Relaxed point defects in ZnTiN2 (Pna21)

Each is one defect in a periodic cell, named by the atoms that it adds and removes. Nearby atoms may have rearranged, and its site needn't be the most stable one. Unless it was free, the lattice is the bulk crystal's, which may come from another functional.

One N vacancy (N31Ti16Zn16, atomic moments summing to 0.7 μB), loosely relaxed in r2SCAN:
63
Lattice="-5.6532 -6.5248 5.1886 5.6532 -6.5248 5.1886 -5.6532 6.5248 5.1886" pbc="T T T"
Zn -0.419 -0.66 2.695
N -2.299 2.387 3.138
N 0.394 -2.49 3.258
N -2.418 -0.76 3.286
Zn -5.176 -5.717 5.237
Zn 0.494 -5.723 5.194
Zn -2.34 -4.066 5.178
Zn 3.315 -4.083 5.189
Ti -5.194 -2.448 5.193
Ti 0.475 -2.442 5.182
Ti -2.364 -0.827 5.205
Zn -5.172 0.813 5.184
Zn -2.344 2.444 5.175
Ti -5.18 4.088 5.214
N -3.347 -2.395 5.741
N -6.163 -0.878 5.734
N -0.511 -0.885 5.75
N -6.153 5.648 5.797
N -3.235 -5.758 5.893
N 2.43 -5.787 5.864
N -6.063 -4.019 5.904
N -0.402 -4.009 5.852
N -3.238 0.748 5.867
N -6.062 2.514 5.869
Zn -3.316 -8.963 7.784
Zn 2.337 -8.971 7.782
Zn -0.503 -7.326 7.789
Ti 2.378 -5.707 7.8
Ti -3.327 -5.642 7.791
Ti -6.063 -4.129 7.807
Ti -0.452 -4.076 7.783
Zn -3.327 -2.463 7.783
Zn -6.156 -0.801 7.776
Zn -0.482 -0.805 7.789
Ti -3.302 0.82 7.792
Ti -6.131 2.453 7.794
N 0.511 -5.646 8.33
N -2.3 -4.135 8.336
N -5.155 0.881 8.337
N -7.991 2.379 8.324
N -2.314 2.391 8.327
N 0.386 -9.048 8.45
N -2.453 -7.243 8.458
N -5.268 -2.515 8.457
N 0.413 -2.508 8.472
N -2.426 -0.754 8.457
N -8.09 -0.734 8.457
Zn -5.195 -5.759 10.215
Ti -2.37 -7.343 10.368
Zn -2.345 -4.077 10.384
Ti -5.182 -2.45 10.374
Ti -8.012 -0.811 10.386
Ti -2.345 -0.826 10.39
N -3.327 -8.921 10.925
N -8.973 -2.382 10.93
N -3.331 -2.389 10.929
N -6.166 -0.885 10.933
N -3.284 -5.778 11.012
N -6.038 -4.058 10.996
Ti -6.125 -4.091 12.942
Zn -3.299 -8.984 12.97
Ti -3.32 -5.703 12.952
N -5.155 -5.637 13.558

One N vacancy (N79Ti40Zn40, charge +1), relaxed in r2SCAN:
159
Lattice="0 13.0496 0 5.6532 6.5248 -10.3773 -11.3064 6.5248 -5.1886" pbc="T T T"
Zn -3.313 10.6 -12.973
Zn -6.158 12.228 -12.969
Zn -0.491 12.248 -12.97
Ti -3.309 13.887 -12.966
Ti -0.489 15.5 -12.965
Zn -0.493 18.765 -12.972
Ti -3.3 20.398 -12.968
Ti -6.123 22.004 -12.96
Ti -0.473 22.017 -12.964
Ti -6.138 15.489 -12.949
Zn -3.408 17.141 -12.94
Zn -6.079 18.692 -12.941
N -5.185 13.948 -12.425
N 0.493 13.939 -12.416
N -2.359 15.465 -12.422
N -5.149 20.422 -12.416
N 0.499 20.45 -12.414
N -2.326 21.961 -12.418
N -5.25 10.536 -12.299
N 0.399 10.543 -12.296
N -2.434 12.316 -12.303
N 0.396 17.064 -12.297
N -2.439 18.813 -12.301
Zn -2.333 8.988 -10.376
Zn 3.31 8.979 -10.368
Ti -5.181 10.611 -10.37
Ti 0.468 10.612 -10.37
Ti -8.011 12.229 -10.363
Ti -2.356 12.233 -10.373
Ti 3.302 12.225 -10.359
Zn -5.158 13.851 -10.375
Zn 0.488 13.861 -10.371
Zn -8.004 15.506 -10.358
Zn -2.333 15.496 -10.374
Zn 3.313 15.503 -10.368
Ti 0.47 17.135 -10.37
Ti -7.993 18.744 -10.378
Ti -2.352 18.763 -10.375
Ti 3.297 18.754 -10.366
Zn -5.145 20.401 -10.375
Zn 0.49 20.389 -10.37
Zn -7.989 22.025 -10.375
Ti -5.159 17.153 -10.319
N -3.332 10.669 -9.825
N 2.322 10.665 -9.822
N -6.158 12.18 -9.826
N -0.508 12.176 -9.822
N 5.164 12.155 -9.787
N -6.042 15.586 -9.751
N -3.34 17.189 -9.822
N 2.319 17.19 -9.819
N -6.125 18.69 -9.829
N -0.51 18.703 -9.824
N 5.148 18.701 -9.818
N 2.423 7.279 -9.689
N -6.054 9.035 -9.703
N -0.403 9.04 -9.698
N -3.234 13.805 -9.707
N 2.425 13.796 -9.696
N -0.408 15.564 -9.701
N 5.249 15.557 -9.695
N -3.217 20.329 -9.703
N 5.246 9.037 -9.643
Ti -3.292 7.35 -7.771
Ti 2.356 7.345 -7.768
Ti -6.125 8.967 -7.774
Ti -0.467 8.969 -7.771
Zn -8.972 10.593 -7.78
Zn -3.313 10.6 -7.779
Zn 2.333 10.602 -7.791
Zn -6.145 12.237 -7.781
Zn -0.487 12.241 -7.777
Ti -8.953 13.869 -7.767
Ti -3.299 13.872 -7.775
Ti 2.369 13.859 -7.771
Ti -6.122 15.496 -7.792
Ti -0.466 15.487 -7.772
Zn -8.97 17.126 -7.774
Zn -3.305 17.122 -7.759
Zn 2.336 17.116 -7.776
Zn -6.135 18.768 -7.765
Zn -0.486 18.767 -7.776
Ti -8.951 20.394 -7.779
N -5.144 7.402 -7.232
N 0.513 7.401 -7.223
N -7.978 8.91 -7.226
N -2.317 8.914 -7.225
N 3.359 8.921 -7.219
N -5.156 13.934 -7.24
N 0.519 13.922 -7.228
N -7.964 15.438 -7.238
N -2.319 15.434 -7.229
N 3.335 15.429 -7.229
N 3.221 5.772 -7.103
N -5.249 10.539 -7.109
N 0.412 10.54 -7.102
N -8.08 12.293 -7.099
N -2.423 12.302 -7.107
N 3.274 12.278 -7.115
N -5.249 17.057 -7.115
N 0.402 17.063 -7.107
N -8.07 18.826 -7.109
N -2.421 18.824 -7.106
Ti 0.472 4.081 -5.18
Ti -2.356 5.706 -5.175
Zn -10.819 7.333 -5.181
Zn -5.163 7.339 -5.186
Zn 0.483 7.33 -5.176
Zn -7.994 8.985 -5.184
Zn -2.338 8.982 -5.18
Ti -10.835 10.603 -5.18
Ti -5.182 10.611 -5.181
Ti 0.473 10.608 -5.174
Ti -8.011 12.229 -5.173
Ti -2.355 12.23 -5.178
Zn -10.817 13.856 -5.174
Zn -5.165 13.863 -5.191
Zn 0.492 13.851 -5.185
Zn -7.985 15.508 -5.192
Zn -2.339 15.503 -5.183
Ti -10.834 17.132 -5.175
Ti -5.181 17.133 -5.179
Ti -8.007 18.758 -5.178
N 2.323 4.136 -4.632
N -6.158 5.649 -4.638
N -0.507 5.644 -4.627
N -9.006 10.664 -4.602
N -3.334 10.667 -4.632
N 2.33 10.67 -4.631
N -6.163 12.178 -4.637
N -0.504 12.17 -4.628
N -8.982 17.192 -4.638
N -3.333 17.19 -4.631
N -8.886 7.284 -4.506
N -3.231 7.279 -4.508
N 2.424 7.28 -4.507
N -6.061 9.039 -4.512
N -0.402 9.036 -4.507
N -8.878 13.806 -4.517
N -3.233 13.802 -4.512
N 2.435 13.787 -4.523
N -6.055 15.562 -4.514
N -0.402 15.554 -4.518
Ti -0.475 2.436 -2.593
Zn -3.314 4.07 -2.585
Zn -0.491 5.713 -2.585
Ti -3.305 7.347 -2.58
Ti -0.474 8.963 -2.579
Zn -3.318 10.595 -2.589
Zn -0.489 12.239 -2.583
Ti -3.303 13.87 -2.584
N -2.319 2.383 -2.03
N 0.504 7.397 -2.027
N -2.325 8.91 -2.034
N 0.507 13.929 -2.031
N 0.399 4.006 -1.912
N -2.425 5.774 -1.904
N 0.404 10.536 -1.913
N -2.427 12.298 -1.914

One N vacancy (N31Ti16Zn16, charge +3), loosely relaxed in HSE06:
63
Lattice="-5.6532 -6.5248 5.1886 5.6532 -6.5248 5.1886 -5.6532 6.5248 5.1886" pbc="T T T"
Zn -0.493 -0.809 2.583
N -2.255 2.391 3.121
N 0.378 -2.506 3.28
N -2.422 -0.71 3.285
Ti -5.179 -2.446 5.034
Zn -5.16 -5.747 5.215
Zn 0.493 -5.705 5.194
Zn -2.327 -4.127 5.185
Zn 3.272 -4.073 5.2
Ti 0.45 -2.431 5.193
Ti -2.358 -0.806 5.184
Zn -5.128 0.837 5.182
Zn -2.329 2.473 5.207
Ti -5.188 4.081 5.193
N -3.404 -2.394 5.695
N -6.13 -0.951 5.696
N -0.534 -0.877 5.735
N -6.18 5.634 5.733
N -6.031 -3.947 5.848
N -3.227 -5.818 5.877
N 2.436 -5.801 5.886
N -0.405 -3.99 5.88
N -3.204 0.745 5.859
N -6.046 2.518 5.872
Zn -2.939 -2.432 7.624
Zn -6.307 -0.481 7.609
Ti -6.171 -4.11 7.724
Zn -3.344 -8.992 7.772
Ti -3.331 -5.689 7.764
Ti 2.361 -5.701 7.779
Ti -0.457 -4.097 7.782
Zn -0.466 -0.839 7.784
Ti -3.323 0.804 7.769
Ti -6.112 2.466 7.782
Zn 2.544 -8.996 7.861
Zn -0.615 -7.192 7.859
N 0.39 -9.065 8.163
N -5.207 -5.56 8.309
N 0.532 -5.633 8.335
N -2.341 -4.152 8.323
N -5.147 0.892 8.339
N -7.946 2.322 8.339
N -2.369 2.347 8.349
N -8.066 -0.757 8.434
N -2.505 -7.254 8.475
N 0.392 -2.55 8.465
N -2.442 -0.747 8.452
Ti -2.388 -7.371 10.373
Zn -5.175 -5.713 10.387
Zn -2.338 -4.091 10.381
Ti -8.008 -0.844 10.366
Ti -2.358 -0.829 10.379
N -3.356 -8.903 10.916
N -8.994 -2.377 10.913
N -6.176 -0.849 10.934
N -3.305 -2.393 10.953
N -3.228 -5.81 11.058
N -6.045 -3.996 11.098
Ti -5.141 -2.361 11.298
Zn -3.345 -8.975 12.954
Ti -3.322 -5.714 12.966
Ti -6.209 -4.24 13.004
N -5.142 -5.691 13.555

One N vacancy (N31Ti16Zn16, charge +2, atomic moments summing to 0.6 μB), loosely relaxed in HSE06:
63
Lattice="-5.6532 -6.5248 5.1886 5.6532 -6.5248 5.1886 -5.6532 6.5248 5.1886" pbc="T T T"
Zn -0.477 -0.791 2.592
N -2.272 2.414 3.126
N 0.372 -2.519 3.271
N -2.414 -0.696 3.287
Ti -5.171 -2.419 5.031
Zn -5.147 -5.764 5.2
Zn 0.486 -5.718 5.187
Zn -2.327 -4.113 5.192
Zn 3.247 -4.074 5.188
Ti 0.451 -2.43 5.182
Ti -2.354 -0.804 5.186
Zn -5.139 0.839 5.186
Zn -2.315 2.478 5.195
Ti -5.194 4.081 5.197
N -6.036 -3.953 5.72
N -3.386 -2.387 5.68
N -6.141 -0.925 5.675
N -0.525 -0.875 5.726
N -6.189 5.631 5.736
N -3.222 -5.813 5.876
N 2.428 -5.804 5.886
N -0.397 -3.992 5.869
N -3.208 0.747 5.856
N -6.052 2.519 5.876
Ti -6.183 -4.13 7.627
Zn -3.126 -2.453 7.671
Zn -6.238 -0.66 7.659
Zn -3.344 -8.992 7.77
Ti -3.324 -5.681 7.772
Ti 2.37 -5.678 7.785
Ti -0.464 -4.08 7.777
Zn -0.496 -0.847 7.774
Ti -3.335 0.787 7.767
Ti -6.118 2.439 7.784
Zn 2.545 -8.982 7.859
Zn -0.603 -7.182 7.854
N 0.405 -9.044 8.165
N -5.173 -5.554 8.31
N 0.532 -5.612 8.333
N -2.328 -4.141 8.321
N -5.162 0.855 8.328
N -7.95 2.329 8.341
N -2.393 2.335 8.344
N -8.064 -0.75 8.44
N -2.5 -7.256 8.474
N 0.387 -2.538 8.47
N -2.463 -0.767 8.456
Ti -2.387 -7.36 10.373
Zn -5.179 -5.692 10.377
Zn -2.342 -4.086 10.376
Ti -8.012 -0.842 10.366
Ti -2.371 -0.837 10.382
N -3.36 -8.897 10.917
N -9.001 -2.375 10.916
N -6.186 -0.854 10.946
N -3.316 -2.399 10.962
N -3.232 -5.801 11.055
N -6.068 -4.028 11.176
Ti -5.167 -2.387 11.283
Zn -3.343 -8.97 12.964
Ti -3.31 -5.72 12.964
Ti -6.203 -4.23 13.074
N -5.136 -5.714 13.543

One N vacancy (N31Ti16Zn16, charge +1), relaxed in HSE06:
63
Lattice="-5.6532 -6.5248 5.1886 5.6532 -6.5248 5.1886 -5.6532 6.5248 5.1886" pbc="T T T"
Zn -0.511 -0.82 2.592
N -2.29 2.382 3.139
N 0.387 -2.528 3.275
N -2.45 -0.737 3.284
Zn -5.157 -5.715 5.193
Zn 0.504 -5.699 5.191
Zn -2.335 -4.068 5.195
Zn 3.317 -4.063 5.19
Ti -5.183 -2.442 5.201
Ti 0.466 -2.437 5.188
Ti -2.362 -0.817 5.201
Zn -5.161 0.812 5.194
Zn -2.344 2.466 5.199
Ti -5.187 4.088 5.191
N -0.519 -0.884 5.73
N -6.174 5.644 5.727
N -3.356 -2.373 5.752
N -6.157 -0.901 5.755
N -3.212 -5.797 5.87
N 2.445 -5.785 5.879
N -6.041 -3.99 5.933
N -0.392 -3.993 5.876
N -3.213 0.745 5.869
N -6.049 2.531 5.872
Zn -3.319 -8.969 7.787
Zn 2.337 -8.985 7.805
Zn -0.493 -7.327 7.802
Ti -3.298 -5.693 7.777
Ti 2.352 -5.705 7.792
Ti -6.144 -4.108 7.797
Ti -0.483 -4.075 7.785
Zn -3.39 -2.435 7.807
Zn -6.108 -0.847 7.803
Zn -0.498 -0.81 7.785
Ti -3.297 0.831 7.783
Ti -6.125 2.437 7.784
N -5.164 -5.613 8.32
N 0.511 -5.629 8.322
N -2.343 -4.129 8.317
N -5.14 0.875 8.324
N -7.967 2.369 8.327
N -2.302 2.379 8.324
N 0.385 -9.056 8.468
N -2.435 -7.243 8.471
N 0.387 -2.527 8.468
N -8.067 -0.748 8.461
N -2.455 -0.737 8.462
Ti -2.356 -7.344 10.385
Zn -5.157 -5.726 10.384
Zn -2.334 -4.083 10.377
Ti -5.166 -2.424 10.446
Ti -8.006 -0.828 10.371
Ti -2.357 -0.81 10.374
N -3.34 -8.895 10.912
N -8.993 -2.365 10.918
N -3.35 -2.375 10.915
N -6.142 -0.899 10.908
N -6.032 -3.977 11.023
N -3.221 -5.793 11.066
Zn -3.33 -8.973 12.959
Ti -3.293 -5.707 12.979
Ti -6.121 -4.083 12.965
N -5.142 -5.629 13.514

One N vacancy (N31Ti16Zn16, atomic moments summing to 0.8 μB), relaxed in HSE06:
63
Lattice="-5.6532 -6.5248 5.1886 5.6532 -6.5248 5.1886 -5.6532 6.5248 5.1886" pbc="T T T"
Zn -0.501 -0.794 2.594
N -2.3 2.388 3.137
N 0.384 -2.524 3.269
N -2.446 -0.73 3.27
Zn -5.172 -5.706 5.206
Zn 0.497 -5.72 5.188
Zn -2.335 -4.067 5.195
Zn 3.332 -4.07 5.204
Ti 0.468 -2.438 5.182
Ti -2.356 -0.815 5.19
Zn -5.166 0.812 5.185
Zn -2.329 2.462 5.198
Ti -5.191 4.089 5.186
Ti -5.186 -2.443 5.26
N -3.316 -2.367 5.732
N -6.18 -0.871 5.744
N -0.51 -0.886 5.728
N -6.182 5.635 5.73
N -3.205 -5.803 5.858
N 2.434 -5.794 5.878
N -6.048 -3.998 5.885
N -0.386 -4 5.869
N -3.221 0.744 5.867
N -6.054 2.533 5.864
Zn -3.317 -8.967 7.788
Zn 2.322 -8.981 7.799
Zn -0.484 -7.342 7.803
Ti -3.299 -5.684 7.77
Ti 2.355 -5.69 7.789
Ti -0.49 -4.073 7.777
Zn -3.456 -2.402 7.794
Zn -6.041 -0.897 7.8
Zn -0.498 -0.806 7.783
Ti -3.297 0.834 7.782
Ti -6.125 2.438 7.778
Ti -6.106 -4.034 7.853
N -5.145 -5.602 8.327
N 0.503 -5.625 8.314
N -2.352 -4.111 8.303
N -5.141 0.882 8.322
N -7.964 2.372 8.323
N -2.316 2.382 8.332
N 0.391 -9.05 8.501
N -2.436 -7.238 8.463
N 0.384 -2.526 8.463
N -8.045 -0.755 8.452
N -2.446 -0.728 8.465
Ti -2.36 -7.34 10.38
Zn -5.16 -5.715 10.388
Zn -2.342 -4.079 10.364
Ti -5.195 -2.474 10.422
Ti -8.002 -0.838 10.361
Ti -2.37 -0.824 10.374
N -3.345 -8.895 10.912
N -8.997 -2.371 10.917
N -3.365 -2.389 10.902
N -6.148 -0.925 10.903
N -3.222 -5.786 11.067
N -6.048 -4.011 11.098
Zn -3.323 -8.976 12.959
Ti -3.281 -5.715 12.981
Ti -6.114 -4.083 13.014
N -5.123 -5.648 13.524

One N vacancy (N31Ti16Zn16, charge -1, atomic moments summing to 1.5 μB), loosely relaxed in HSE06:
63
Lattice="-5.6532 -6.5248 5.1886 5.6532 -6.5248 5.1886 -5.6532 6.5248 5.1886" pbc="T T T"
Zn -0.495 -0.791 2.593
N -2.317 2.377 3.149
N 0.387 -2.533 3.271
N -2.441 -0.733 3.28
Zn -5.171 -5.693 5.215
Zn 0.494 -5.732 5.184
Zn -2.336 -4.064 5.198
Zn 3.348 -4.07 5.213
Ti 0.475 -2.436 5.182
Ti -2.354 -0.821 5.198
Zn -5.168 0.811 5.191
Zn -2.335 2.466 5.194
Ti -5.185 4.093 5.188
Ti -5.182 -2.429 5.262
N -3.314 -2.366 5.744
N -6.181 -0.864 5.75
N -0.506 -0.887 5.733
N -6.176 5.637 5.728
N -3.208 -5.796 5.864
N 2.436 -5.793 5.871
N -6.034 -3.978 5.911
N -0.379 -3.997 5.86
N -3.221 0.738 5.876
N -6.05 2.536 5.871
Zn -3.312 -8.969 7.79
Zn 2.309 -8.968 7.772
Zn -0.48 -7.344 7.773
Ti -3.294 -5.684 7.781
Ti 2.365 -5.69 7.786
Ti -0.473 -4.079 7.774
Zn -3.51 -2.446 7.83
Zn -6.048 -0.972 7.833
Zn -0.501 -0.805 7.788
Ti -3.302 0.828 7.788
Ti -6.128 2.429 7.781
Ti -6.086 -4.013 7.886
N -5.128 -5.637 8.326
N 0.512 -5.631 8.322
N -2.307 -4.132 8.308
N -5.147 0.871 8.316
N -7.969 2.387 8.325
N -2.313 2.378 8.338
N -8.089 -0.723 8.444
N 0.388 -9.049 8.509
N -2.43 -7.247 8.47
N 0.389 -2.524 8.465
N -2.454 -0.737 8.456
Ti -5.211 -2.483 10.314
Ti -2.355 -7.337 10.385
Zn -5.16 -5.707 10.374
Zn -2.345 -4.06 10.36
Ti -7.999 -0.829 10.351
Ti -2.369 -0.832 10.367
N -3.34 -8.895 10.917
N -9.002 -2.368 10.924
N -3.358 -2.375 10.893
N -6.167 -0.905 10.899
N -3.221 -5.778 11.06
N -6.054 -4.007 11.077
Zn -3.309 -8.979 12.97
Ti -3.297 -5.693 12.974
Ti -6.119 -4.069 12.986
N -5.142 -5.631 13.525

One N vacancy (N31Ti16Zn16, charge -2, atomic moments summing to 0.8 μB), loosely relaxed in HSE06:
63
Lattice="-5.6532 -6.5248 5.1886 5.6532 -6.5248 5.1886 -5.6532 6.5248 5.1886" pbc="T T T"
Zn -0.494 -0.795 2.585
N -2.333 2.361 3.147
N 0.387 -2.541 3.265
N -2.435 -0.74 3.282
Zn -5.171 -5.688 5.218
Zn 0.493 -5.745 5.176
Zn -2.336 -4.068 5.197
Zn 3.35 -4.073 5.211
Ti 0.477 -2.437 5.174
Ti -2.353 -0.827 5.2
Zn -5.174 0.802 5.198
Zn -2.339 2.472 5.179
Ti -5.183 4.089 5.185
Ti -5.18 -2.427 5.28
N -3.302 -2.368 5.744
N -0.501 -0.888 5.732
N -6.172 5.634 5.72
N -0.371 -4 5.839
N -6.192 -0.865 5.76
N -3.212 -5.792 5.872
N 2.435 -5.796 5.857
N -6.04 -3.976 5.912
N -3.223 0.735 5.879
N -6.046 2.532 5.877
Zn -3.311 -8.968 7.787
Zn 2.293 -8.959 7.758
Zn -0.486 -7.345 7.771
Ti -3.299 -5.667 7.791
Ti 2.375 -5.697 7.779
Ti -0.438 -4.09 7.764
Zn -0.509 -0.811 7.788
Ti -3.316 0.809 7.788
Ti -6.132 2.415 7.785
Ti -6.06 -3.98 7.902
Zn -3.548 -2.537 7.857
Zn -6.103 -1.052 7.872
N -5.132 -5.663 8.318
N 0.525 -5.647 8.332
N -2.226 -4.174 8.323
N -5.163 0.848 8.308
N -7.976 2.401 8.321
N -2.325 2.37 8.334
N -2.465 -0.76 8.445
N -8.169 -0.684 8.438
N 0.381 -9.049 8.522
N -2.437 -7.252 8.475
N 0.401 -2.521 8.464
Ti -5.229 -2.474 10.243
Ti -7.997 -0.827 10.333
Ti -2.362 -7.331 10.386
Zn -5.17 -5.694 10.357
Zn -2.347 -4.045 10.357
Ti -2.371 -0.842 10.354
N -3.341 -8.897 10.916
N -9.005 -2.363 10.924
N -3.357 -2.367 10.886
N -6.178 -0.893 10.911
N -3.233 -5.765 11.043
N -6.06 -3.992 11.063
Zn -3.295 -8.985 12.973
Ti -3.327 -5.665 12.956
Ti -6.133 -4.055 12.971
N -5.173 -5.618 13.52

One N vacancy (N31Ti16Zn16, charge -3), loosely relaxed in HSE06:
63
Lattice="-5.6532 -6.5248 5.1886 5.6532 -6.5248 5.1886 -5.6532 6.5248 5.1886" pbc="T T T"
Zn -0.493 -0.79 2.579
N -2.315 2.357 3.14
N 0.388 -2.538 3.263
N -2.428 -0.745 3.275
Zn 0.491 -5.76 5.174
Zn -5.175 -5.684 5.231
Zn -2.333 -4.064 5.197
Zn 3.347 -4.077 5.22
Ti 0.481 -2.437 5.173
Ti -2.341 -0.816 5.196
Zn -5.166 0.81 5.188
Zn -2.307 2.483 5.171
Ti -5.175 4.085 5.182
Ti -5.183 -2.419 5.366
N -3.267 -2.355 5.726
N -0.486 -0.881 5.729
N -6.214 -0.826 5.736
N -6.171 5.624 5.716
N -0.364 -4.005 5.83
N -3.209 -5.783 5.873
N 2.429 -5.807 5.858
N -6.058 -3.997 5.872
N -3.221 0.746 5.878
N -6.042 2.532 5.878
Zn -3.309 -8.964 7.79
Zn 2.277 -8.96 7.769
Zn -0.482 -7.355 7.78
Ti 2.389 -5.696 7.78
Ti -3.311 -5.641 7.792
Ti -0.419 -4.086 7.758
Zn -0.5 -0.809 7.786
Ti -3.312 0.806 7.79
Ti -6.129 2.418 7.786
Ti -6.02 -3.919 7.927
Zn -3.572 -2.544 7.857
Zn -6.077 -1.077 7.859
N -5.142 -5.668 8.303
N 0.536 -5.649 8.325
N -2.192 -4.17 8.324
N -5.161 0.853 8.307
N -7.973 2.4 8.319
N -2.349 2.371 8.346
N -2.456 -0.763 8.447
N -8.155 -0.683 8.439
N -2.446 -7.24 8.464
N 0.421 -2.516 8.463
N 0.381 -9.044 8.556
Zn -5.174 -5.66 10.339
Zn -2.345 -4.044 10.35
Ti -5.247 -2.527 10.286
Ti -7.995 -0.822 10.336
Ti -2.369 -7.317 10.375
Ti -2.371 -0.85 10.355
N -3.342 -8.892 10.917
N -9 -2.364 10.928
N -3.352 -2.378 10.889
N -6.185 -0.897 10.911
N -3.243 -5.754 11.039
N -6.071 -4.018 11.149
Zn -3.267 -8.986 12.974
Ti -3.322 -5.67 12.957
Ti -6.129 -4.051 13.042
N -5.156 -5.635 13.534
